Trigonal CdTiSeO6 from first principles

CdTiSeO6 was derived from CdTiTeO6 (P312; itself a constructed crystal) by rearranging the Ti and Te atoms into a pattern of space group P-31c, then replacing Te by Se.

Method
The geometry is from r2SCAN (VASP, 520 eV cutoff) under symmetry constraints. Single-point runs followed with the hybrid HSE06 (VASP). Values from PBEsol (VASP) follow a separate relaxation.

Computing times, on virtual CPUs of a shared AMD EPYC server
Method | k-points | One run
r2SCAN (VASP) | 5×5×2 | not given
r2SCAN (GPAW) | 5×5×2 | 39 min on 8 CPUs
PBEsol (VASP) | 5×5×2 | not given
OFR2 (VASP) | 5×5×2 | not given
mBJ (VASP) | 5×5×2 | not given
HSE06 (VASP) | 3×3×1 | not given
DD-RSH-CAM (VASP) | 3×3×1 | not given
One run is the wall time to compute the 18-atom cell from scratch, at fixed geometry with those k-points, plus any analysis of its bands, orbitals and charges, which differs between methods. One run of DD-RSH-CAM (VASP) leaves out the run for its permittivity.

Structure
The crystal is trigonal (P-31c). Its primitive cell in POSCAR format:
CdTiSeO6
1.0
5.0153 0 0
-2.5076 4.3434 0
0 0 9.5733
O Ti Se Cd
12 2 2 2
Direct
0.3877 0.0269 0.1434
0.3642 0.98 0.6434
0.9783 0.366 0.1434
0.0252 0.3894 0.6434
0.6393 0.6176 0.1434
0.6158 0.641 0.6434
0.9783 0.6176 0.3566
0.0252 0.641 0.8566
0.6393 0.0269 0.3566
0.6158 0.98 0.8566
0.3877 0.366 0.3566
0.3642 0.3894 0.8566
0.3351 0.6701 0.25
0.6684 0.3368 0.75
0.3351 0.6701 0.75
0.6684 0.3368 0.25
0.0017 0.0035 0
0.0017 0.0035 0.5

Properties
Band gap (eV): r2SCAN gives 2.17, HSE06 gives 3.39, PBEsol gives 1.56
Formation energy (eV/atom): r2SCAN gives −1.719, PBEsol gives −1.618
Volume per atom (Å³): r2SCAN gives 11.59, PBEsol gives 11.54
Bulk modulus (GPa): PBEsol gives 131

In r2SCAN the gap is indirect; the valence edge is mainly O p. The hybrid DD-RSH-CAM in the program VASP disagrees on the band gap, giving 4.58 eV.

Stability
At 0 K, PBEsol finds no imaginary vibration at the zone centre.